Relaxed structures from a DFT study of these cases:
- the etch step (*O)3SiF + F2(g) → (*O)2SiF2 + *OF (F2 breaking the Si-O back bond) on α-cristobalite SiO2(101) with 4.9 single silanols per nm²
- the etch step F2(g) → F (near the surface, with no covalent bond to it) + F (on the site's own Si), with none of the surface's bonds parted, where F isn't free, but shares its unpaired electron with O, 2.1 Å away (the first reaction of F2 near the Si-O back bond of (*O)3SiF) on α-cristobalite SiO2(101) with 4.9 single silanols per nm²

They can include metastable forms and reference structures, such as a clean host or a free molecule. Learned potentials proposed many of the starting structures, and made any amorphous part.

A slab (F3H15O63Si32), relaxed in r2SCAN+rVV10 with the first 40 atoms held:
113
Lattice="12.8567 0 0 -2.0524 12.6918 0 0 0 22.5" pbc="T T F"
H 7.08 2.814 6
H 3.353 5.987 6
H -0.375 9.16 6
H 8.755 12.333 6
H 1.73 0.184 6.474
H 10.859 3.357 6.474
H 7.132 6.53 6.474
H 3.405 9.703 6.474
O 5.86 1.102 7.332
O 2.133 4.275 7.332
O 11.262 7.448 7.332
O 7.535 10.621 7.332
Si 6.589 2.542 7.355
Si 2.862 5.715 7.355
Si -0.866 8.888 7.355
Si 8.264 12.061 7.355
Si 2.254 0.295 7.843
O 9.267 0.518 7.774
Si 11.383 3.467 7.843
O 5.539 3.691 7.774
Si 7.656 6.64 7.843
O 1.812 6.864 7.774
Si 3.929 9.813 7.843
O 10.941 10.037 7.774
O 0 2.816 7.898
O 9.129 5.989 7.898
O 5.402 9.162 7.898
O 1.675 12.335 7.898
Si 5.232 0.017 8.345
O 2.383 1.84 8.29
Si 1.505 3.19 8.345
O 11.512 5.013 8.29
Si 10.634 6.363 8.345
O 7.785 8.186 8.29
Si 6.907 9.536 8.345
O 4.058 11.358 8.29
O 7.806 2.577 8.414
O 4.078 5.75 8.414
O 0.351 8.923 8.414
O 9.481 12.096 8.414
Si 9.109 1.721 8.847
Si 10.777 11.237 8.85
O 10.408 2.679 8.863
Si 5.377 4.891 8.852
O 6.68 5.846 8.863
Si 1.649 8.064 8.854
O 2.952 9.02 8.865
O -0.773 12.189 8.865
O 5.258 0.631 9.838
O 1.541 3.837 9.82
O 10.671 7.014 9.819
O 6.902 10.167 9.833
O 8.945 1.141 10.345
O 5.182 4.304 10.344
O 10.549 10.664 10.341
O 1.445 7.495 10.352
O 0.153 2.128 11.232
O 9.213 5.354 11.22
Si 4.615 0.397 11.296
Si 0.894 3.567 11.267
Si 10.007 6.764 11.261
O 5.495 8.52 11.316
Si 6.281 9.933 11.303
O 1.775 11.675 11.304
O 3.6 1.606 11.628
O -0.154 4.745 11.613
O 8.993 7.967 11.608
O 5.277 11.146 11.676
Si 9.46 1.376 11.863
Si 5.689 4.514 11.869
Si 1.942 7.661 11.886
Si 11.08 10.838 11.86
O -0.309 10.184 12
O 10.923 0.751 12.11
O 7.167 3.897 12.068
O 3.415 7.041 12.074
O 9.579 2.945 12.218
O 5.808 6.077 12.24
Si 8.702 4.293 12.336
O 2.05 9.218 12.316
O -1.622 12.396 12.261
O 5.786 0.431 12.414
Si 12.475 1.095 12.369
O 2.06 3.61 12.388
O 11.168 6.757 12.387
Si 4.947 7.436 12.398
O 7.472 9.964 12.394
Si 1.209 10.593 12.366
O 8.404 0.625 12.824
Si 3.377 2.746 12.76
O 4.66 3.725 12.838
Si -0.38 5.879 12.75
O 0.902 6.86 12.835
Si 8.774 9.083 12.764
O 10.058 10.065 12.845
Si 5.09 12.323 12.763
O -0.16 1.779 13.831
O 8.897 4.96 13.818
O 1.351 11.307 13.824
O 5.046 8.028 13.899
H 0.743 1.738 14.176
O 3.014 2.051 14.187
H 9.794 4.903 14.179
O -0.747 5.171 14.17
O 8.442 8.367 14.183
F 4.921 11.695 14.197
H 8.744 7.463 14.314
H 5.918 8.232 14.254
H 3.49 1.248 14.423
H -0.353 4.312 14.355
H 1.485 10.742 14.587
F 7.617 3.002 14.848
F 6.855 1.858 15.169

A slab (F3H15O63Si32), relaxed in r2SCAN+rVV10 with the first 40 atoms held:
113
Lattice="12.8567 0 0 -2.0524 12.6918 0 0 0 22.5" pbc="T T F"
H 7.08 2.814 6
H 3.353 5.987 6
H -0.375 9.16 6
H 8.755 12.333 6
H 1.73 0.184 6.474
H 10.859 3.357 6.474
H 7.132 6.53 6.474
H 3.405 9.703 6.474
O 5.86 1.102 7.332
O 2.133 4.275 7.332
O 11.262 7.448 7.332
O 7.535 10.621 7.332
Si 6.589 2.542 7.355
Si 2.862 5.715 7.355
Si -0.866 8.888 7.355
Si 8.264 12.061 7.355
Si 2.254 0.295 7.843
O 9.267 0.518 7.774
Si 11.383 3.467 7.843
O 5.539 3.691 7.774
Si 7.656 6.64 7.843
O 1.812 6.864 7.774
Si 3.929 9.813 7.843
O 10.941 10.037 7.774
O 0 2.816 7.898
O 9.129 5.989 7.898
O 5.402 9.162 7.898
O 1.675 12.335 7.898
Si 5.232 0.017 8.345
O 2.383 1.84 8.29
Si 1.505 3.19 8.345
O 11.512 5.013 8.29
Si 10.634 6.363 8.345
O 7.785 8.186 8.29
Si 6.907 9.536 8.345
O 4.058 11.358 8.29
O 7.806 2.577 8.414
O 4.078 5.75 8.414
O 0.351 8.923 8.414
O 9.481 12.096 8.414
Si 9.109 1.722 8.848
O 10.409 2.677 8.863
Si 5.377 4.892 8.852
O 6.679 5.847 8.863
Si 1.648 8.064 8.854
O 2.952 9.02 8.865
Si 10.777 11.237 8.85
O -0.773 12.189 8.865
O 5.256 0.63 9.839
O 1.539 3.834 9.822
O 10.674 7.015 9.817
O 6.905 10.166 9.833
O 5.187 4.305 10.345
O 10.547 10.663 10.341
O 8.941 1.154 10.351
O 1.443 7.494 10.351
O 0.149 2.125 11.234
O 9.216 5.342 11.203
Si 4.609 0.395 11.294
Si 0.889 3.565 11.268
Si 10.003 6.755 11.254
O 5.484 8.521 11.308
Si 6.281 9.927 11.301
O 1.763 11.676 11.298
O 3.598 1.607 11.629
O -0.158 4.744 11.612
O 8.985 7.956 11.597
O 5.281 11.146 11.669
Si 9.454 1.387 11.87
Si 5.687 4.519 11.872
Si 1.937 7.661 11.885
Si 11.072 10.833 11.862
O -0.316 10.185 12.006
O 10.914 0.757 12.116
O 7.165 3.908 12.084
O 3.409 7.041 12.075
O 9.567 2.95 12.248
O 5.803 6.083 12.24
Si 8.701 4.31 12.347
O 2.046 9.219 12.312
O -1.636 12.391 12.265
O 5.779 0.421 12.414
Si 12.469 1.094 12.372
O 2.054 3.607 12.39
O 11.163 6.754 12.382
Si 4.94 7.44 12.395
O 7.466 9.95 12.398
Si 1.204 10.593 12.365
Si -0.385 5.878 12.749
O 8.395 0.626 12.828
Si 3.373 2.748 12.76
O 4.653 3.731 12.835
O 0.896 6.862 12.833
Si 8.77 9.065 12.761
O 10.049 10.054 12.843
Si 5.084 12.315 12.759
O -0.163 1.778 13.834
O 8.901 5.016 13.804
O 1.354 11.305 13.823
O 5.041 8.038 13.894
H 0.74 1.737 14.178
O 3.015 2.054 14.189
H 9.79 4.95 14.178
O -0.746 5.172 14.171
H 5.913 8.238 14.25
O 8.449 8.334 14.175
F 4.921 11.686 14.193
H -0.363 4.306 14.347
H 8.699 7.408 14.264
H 3.498 1.258 14.43
F 7.358 2.214 14.54
H 1.541 10.742 14.577
F 6.583 3.082 15.328

A slab (F3H15O63Si32), relaxed in r2SCAN+rVV10 with the first 40 atoms held:
113
Lattice="12.8567 0 0 -2.0524 12.6918 0 0 0 22.5" pbc="T T F"
H 7.08 2.814 6
H 3.353 5.987 6
H -0.375 9.16 6
H 8.755 12.333 6
H 1.73 0.184 6.474
H 10.859 3.357 6.474
H 7.132 6.53 6.474
H 3.405 9.703 6.474
O 5.86 1.102 7.332
O 2.133 4.275 7.332
O 11.262 7.448 7.332
O 7.535 10.621 7.332
Si 6.589 2.542 7.355
Si 2.862 5.715 7.355
Si -0.866 8.888 7.355
Si 8.264 12.061 7.355
Si 2.254 0.295 7.843
O 9.267 0.518 7.774
Si 11.383 3.467 7.843
O 5.539 3.691 7.774
Si 7.656 6.64 7.843
O 1.812 6.864 7.774
Si 3.929 9.813 7.843
O 10.941 10.037 7.774
O 0 2.816 7.898
O 9.129 5.989 7.898
O 5.402 9.162 7.898
O 1.675 12.335 7.898
Si 5.232 0.017 8.345
O 2.383 1.84 8.29
Si 1.505 3.19 8.345
O 11.512 5.013 8.29
Si 10.634 6.363 8.345
O 7.785 8.186 8.29
Si 6.907 9.536 8.345
O 4.058 11.358 8.29
O 7.806 2.577 8.414
O 4.078 5.75 8.414
O 0.351 8.923 8.414
O 9.481 12.096 8.414
Si 5.372 4.892 8.849
Si 1.65 8.065 8.849
Si 10.779 11.238 8.848
Si 9.107 1.721 8.85
O 10.408 2.677 8.864
O 6.681 5.842 8.865
O 2.953 9.021 8.864
O -0.773 12.19 8.864
O 5.274 0.644 9.831
O 1.526 3.838 9.822
O 10.681 6.986 9.832
O 6.923 10.15 9.843
O 5.127 4.315 10.335
O 1.451 7.488 10.342
O 10.572 10.656 10.34
O 8.932 1.15 10.351
Si 4.641 0.371 11.285
O 0.175 2.131 11.264
Si 0.917 3.57 11.289
O 9.247 5.323 11.269
Si 10.057 6.724 11.291
O 5.561 8.439 11.297
Si 6.318 9.867 11.311
O 1.811 11.645 11.251
O 3.615 1.556 11.65
O 9.038 7.931 11.635
O -0.123 4.743 11.671
O 5.299 11.057 11.708
Si 5.696 4.458 11.842
Si -1.724 10.842 11.847
Si 9.466 1.342 11.869
O 7.172 3.813 11.905
Si 1.99 7.652 11.859
O 3.454 6.994 12.011
O -0.259 10.184 11.989
O 10.937 0.714 12.057
O -1.588 12.396 12.248
O 9.567 2.899 12.287
Si 8.671 4.238 12.327
O 5.847 6.009 12.281
O 2.133 9.212 12.271
Si 1.269 10.572 12.335
O 5.819 0.375 12.395
Si 12.477 1.08 12.371
O 2.114 3.599 12.374
O 11.216 6.724 12.413
Si 4.977 7.373 12.376
O 7.497 9.872 12.42
O 8.435 0.547 12.825
Si 3.4 2.709 12.771
O 4.705 3.662 12.84
Si -0.303 5.89 12.808
O 0.955 6.902 12.837
Si 8.851 9.066 12.771
O 10.117 10.065 12.842
Si 5.111 12.262 12.765
O 8.782 4.823 13.843
O 1.412 11.266 13.805
O -0.251 1.718 13.855
O 5.019 7.993 13.872
H 8.437 5.703 14.024
H 0.639 1.852 14.205
O 3.03 2.026 14.199
O 8.612 8.342 14.214
F 4.913 11.649 14.206
O -0.421 5.271 14.293
H 5.862 8.254 14.253
H 3.429 1.173 14.397
H 11.849 4.522 14.427
H 1.893 10.776 14.475
F 7.341 2.972 14.758
H 9.317 8.395 14.862
F 6.537 1.845 15.039

A slab (F3H15O63Si32), relaxed in r2SCAN+rVV10 with the first 40 atoms held:
113
Lattice="12.8567 0 0 -2.0524 12.6918 0 0 0 22.5" pbc="T T F"
H 7.08 2.814 6
H 3.353 5.987 6
H -0.375 9.16 6
H 8.755 12.333 6
H 1.73 0.184 6.474
H 10.859 3.357 6.474
H 7.132 6.53 6.474
H 3.405 9.703 6.474
O 5.86 1.102 7.332
O 2.133 4.275 7.332
O 11.262 7.448 7.332
O 7.535 10.621 7.332
Si 6.589 2.542 7.355
Si 2.862 5.715 7.355
Si -0.866 8.888 7.355
Si 8.264 12.061 7.355
Si 2.254 0.295 7.843
O 9.267 0.518 7.774
Si 11.383 3.467 7.843
O 5.539 3.691 7.774
Si 7.656 6.64 7.843
O 1.812 6.864 7.774
Si 3.929 9.813 7.843
O 10.941 10.037 7.774
O 0 2.816 7.898
O 9.129 5.989 7.898
O 5.402 9.162 7.898
O 1.675 12.335 7.898
Si 5.232 0.017 8.345
O 2.383 1.84 8.29
Si 1.505 3.19 8.345
O 11.512 5.013 8.29
Si 10.634 6.363 8.345
O 7.785 8.186 8.29
Si 6.907 9.536 8.345
O 4.058 11.358 8.29
O 7.806 2.577 8.414
O 4.078 5.75 8.414
O 0.351 8.923 8.414
O 9.481 12.096 8.414
Si 9.108 1.721 8.848
O 10.408 2.678 8.863
Si 5.376 4.891 8.852
O 6.68 5.846 8.863
Si 1.649 8.064 8.854
O 2.952 9.02 8.865
Si 10.777 11.237 8.85
O -0.773 12.189 8.865
O 5.256 0.633 9.837
O 1.541 3.837 9.821
O 10.672 7.013 9.819
O 6.903 10.168 9.833
O 8.943 1.143 10.347
O 5.179 4.304 10.343
O 10.553 10.664 10.342
O 1.447 7.494 10.352
O 0.151 2.131 11.235
O 9.22 5.35 11.222
Si 4.612 0.396 11.294
Si 0.894 3.569 11.268
Si 10.009 6.762 11.262
O 5.497 8.518 11.311
Si 6.283 9.931 11.302
O 1.768 11.676 11.297
O 3.6 1.606 11.633
O -0.152 4.749 11.613
O 8.994 7.964 11.608
O 5.276 11.141 11.677
Si 9.458 1.375 11.865
Si 5.69 4.513 11.866
Si 1.946 7.661 11.884
Si 11.082 10.839 11.862
O -0.307 10.189 12.009
O 10.921 0.75 12.11
O 7.168 3.894 12.058
O 3.419 7.039 12.073
O 9.577 2.942 12.226
O 5.813 6.075 12.238
Si 8.701 4.292 12.337
O 2.057 9.218 12.309
O -1.623 12.397 12.262
O 5.784 0.425 12.412
Si 12.473 1.096 12.37
O 2.061 3.611 12.389
O 11.171 6.76 12.387
Si 4.95 7.434 12.395
O 7.472 9.962 12.394
Si 1.214 10.592 12.366
O 8.402 0.621 12.825
Si 3.378 2.748 12.762
O 4.662 3.726 12.838
Si -0.377 5.882 12.751
O 0.906 6.863 12.836
Si 8.775 9.081 12.764
O 10.058 10.065 12.845
Si 5.088 12.32 12.762
O -0.164 1.778 13.833
O 8.885 4.963 13.818
O 1.365 11.294 13.829
O 5.052 8.028 13.895
H 0.738 1.738 14.18
O 3.013 2.059 14.191
H 9.778 4.905 14.186
O -0.74 5.173 14.171
H 5.925 8.229 14.249
O 8.443 8.364 14.183
F 4.913 11.692 14.197
H 8.737 7.456 14.307
H 3.498 1.266 14.44
H -0.35 4.31 14.35
H 1.654 10.741 14.557
F 7.509 3.034 14.832
F 6.726 1.889 15.086

A slab (F3H15O63Si32), relaxed in r2SCAN+rVV10 with the first 40 atoms held:
113
Lattice="12.8567 0 0 -2.0524 12.6918 0 0 0 22.5" pbc="T T F"
H 7.08 2.814 6
H 3.353 5.987 6
H -0.375 9.16 6
H 8.755 12.333 6
H 1.73 0.184 6.474
H 10.859 3.357 6.474
H 7.132 6.53 6.474
H 3.405 9.703 6.474
O 5.86 1.102 7.332
O 2.133 4.275 7.332
O 11.262 7.448 7.332
O 7.535 10.621 7.332
Si 6.589 2.542 7.355
Si 2.862 5.715 7.355
Si -0.866 8.888 7.355
Si 8.264 12.061 7.355
Si 2.254 0.295 7.843
O 9.267 0.518 7.774
Si 11.383 3.467 7.843
O 5.539 3.691 7.774
Si 7.656 6.64 7.843
O 1.812 6.864 7.774
Si 3.929 9.813 7.843
O 10.941 10.037 7.774
O 0 2.816 7.898
O 9.129 5.989 7.898
O 5.402 9.162 7.898
O 1.675 12.335 7.898
Si 5.232 0.017 8.345
O 2.383 1.84 8.29
Si 1.505 3.19 8.345
O 11.512 5.013 8.29
Si 10.634 6.363 8.345
O 7.785 8.186 8.29
Si 6.907 9.536 8.345
O 4.058 11.358 8.29
O 7.806 2.577 8.414
O 4.078 5.75 8.414
O 0.351 8.923 8.414
O 9.481 12.096 8.414
Si 9.106 1.72 8.854
O 10.407 2.676 8.861
Si 5.377 4.891 8.856
O 6.679 5.848 8.862
Si 1.648 8.065 8.852
O 2.953 9.018 8.863
Si 10.778 11.237 8.853
O -0.773 12.189 8.864
O 5.254 0.639 9.835
O 1.533 3.835 9.82
O 10.676 7.019 9.815
O 6.923 10.142 9.847
O 10.558 10.668 10.35
O 8.936 1.153 10.358
O 5.193 4.313 10.354
O 1.438 7.504 10.352
F 4.224 10.786 10.909
O 0.088 2.162 11.235
O 9.141 5.416 11.201
Si 4.58 0.431 11.281
Si 0.86 3.585 11.259
Si 9.997 6.788 11.253
O 5.621 8.375 11.303
Si 6.37 9.797 11.314
O 1.736 11.716 11.322
O 3.517 1.624 11.542
O -0.168 4.784 11.585
O 9.019 8.022 11.596
O 5.318 10.994 11.832
Si 9.436 1.439 11.871
Si 5.675 4.463 11.895
Si 1.938 7.679 11.882
Si 11.083 10.872 11.869
O 3.416 7.06 12.049
O -0.31 10.224 12.037
O 7.165 3.863 12.094
O 10.875 0.77 12.154
O 9.615 3.021 12.157
O -1.649 12.436 12.246
Si 8.693 4.334 12.326
O 5.772 6.004 12.349
O 2.042 9.234 12.315
O 5.711 0.543 12.424
Si 12.433 1.124 12.378
O 2.02 3.623 12.39
O 11.15 6.763 12.387
Si 4.95 7.389 12.417
O 7.498 9.954 12.44
Si 1.216 10.617 12.387
Si 3.318 2.716 12.723
Si -0.387 5.897 12.742
O 4.632 3.65 12.824
O 0.896 6.879 12.831
Si 8.824 9.09 12.8
O 8.356 0.797 12.879
O 10.074 10.106 12.874
Si 6.896 0.602 13.493
O -0.178 1.801 13.839
O 8.899 5.009 13.797
O 5.007 8.057 13.886
O 1.384 11.313 13.853
O 2.936 1.98 14.125
H 0.733 1.759 14.164
H 9.79 4.933 14.166
O -0.74 5.177 14.158
O 8.534 8.336 14.204
H 3.381 1.154 14.344
H -0.348 4.315 14.334
H 8.753 7.4 14.27
H 5.863 8.265 14.275
F 4.817 12.015 14.405
F 6.589 1.809 14.46
H 1.672 10.754 14.578

A slab (F3H15O63Si32), relaxed in r2SCAN+rVV10 with the first 40 atoms held:
113
Lattice="12.8567 0 0 -2.0524 12.6918 0 0 0 22.5" pbc="T T F"
H 7.08 2.814 6
H 3.353 5.987 6
H -0.375 9.16 6
H 8.755 12.333 6
H 1.73 0.184 6.474
H 10.859 3.357 6.474
H 7.132 6.53 6.474
H 3.405 9.703 6.474
O 5.86 1.102 7.332
O 2.133 4.275 7.332
O 11.262 7.448 7.332
O 7.535 10.621 7.332
Si 6.589 2.542 7.355
Si 2.862 5.715 7.355
Si -0.866 8.888 7.355
Si 8.264 12.061 7.355
Si 2.254 0.295 7.843
O 9.267 0.518 7.774
Si 11.383 3.467 7.843
O 5.539 3.691 7.774
Si 7.656 6.64 7.843
O 1.812 6.864 7.774
Si 3.929 9.813 7.843
O 10.941 10.037 7.774
O 0 2.816 7.898
O 9.129 5.989 7.898
O 5.402 9.162 7.898
O 1.675 12.335 7.898
Si 5.232 0.017 8.345
O 2.383 1.84 8.29
Si 1.505 3.19 8.345
O 11.512 5.013 8.29
Si 10.634 6.363 8.345
O 7.785 8.186 8.29
Si 6.907 9.536 8.345
O 4.058 11.358 8.29
O 7.806 2.577 8.414
O 4.078 5.75 8.414
O 0.351 8.923 8.414
O 9.481 12.096 8.414
Si 10.779 11.24 8.847
Si 9.106 1.719 8.852
O 10.406 2.676 8.861
Si 5.375 4.89 8.853
O 6.677 5.847 8.864
Si 1.648 8.064 8.857
O 2.956 9.016 8.865
O -0.77 12.188 8.865
O 5.284 0.621 9.845
O 1.538 3.842 9.815
O 10.638 7.014 9.822
O 6.943 10.144 9.844
O 8.933 1.133 10.348
O 5.16 4.3 10.34
O 10.551 10.68 10.342
O 1.435 7.519 10.363
O 0.071 2.151 11.185
Si 0.85 3.57 11.242
O 9.11 5.437 11.248
Si 4.631 0.408 11.299
Si 9.974 6.804 11.277
O 5.595 8.345 11.299
Si 6.332 9.773 11.279
O 5.151 10.966 11.42
O 1.908 11.63 11.362
O 3.489 1.534 11.533
O -0.185 4.758 11.571
O 9.01 8.049 11.633
Si 9.435 1.437 11.857
Si 5.651 4.412 11.879
Si 1.917 7.649 11.904
Si 11.081 10.899 11.853
O 7.143 3.812 12.028
O -0.303 10.256 11.997
O 10.873 0.764 12.142
O 9.608 3.021 12.114
O 3.406 7.051 12.059
O -1.635 12.46 12.239
Si 8.655 4.312 12.326
Si 12.427 1.137 12.352
O 2.008 3.568 12.373
O 5.739 5.946 12.36
O 11.153 6.754 12.382
Si 4.952 7.343 12.415
O 1.989 9.187 12.405
O 7.425 9.933 12.439
Si 1.221 10.604 12.402
O 5.729 0.62 12.461
F 4.476 10.543 12.637
Si 3.296 2.646 12.702
Si -0.409 5.857 12.742
O 4.611 3.579 12.793
O 0.89 6.819 12.837
Si 8.803 9.142 12.819
O 8.363 0.792 12.874
O 10.05 10.166 12.854
Si 6.908 0.773 13.531
O -0.189 1.848 13.8
O 8.756 4.893 13.832
O 1.324 11.363 13.847
O 5.205 7.924 13.908
H 0.723 1.817 14.127
O 2.925 1.899 14.104
O -0.749 5.116 14.146
H 4.935 8.824 14.105
H 3.26 1.003 14.227
H -0.486 4.193 14.239
H 9.635 5.061 14.193
O 8.701 8.482 14.284
F 6.674 2.086 14.362
H 7.949 7.914 14.475
H 1.047 10.882 14.629
F 4.787 12.299 14.582
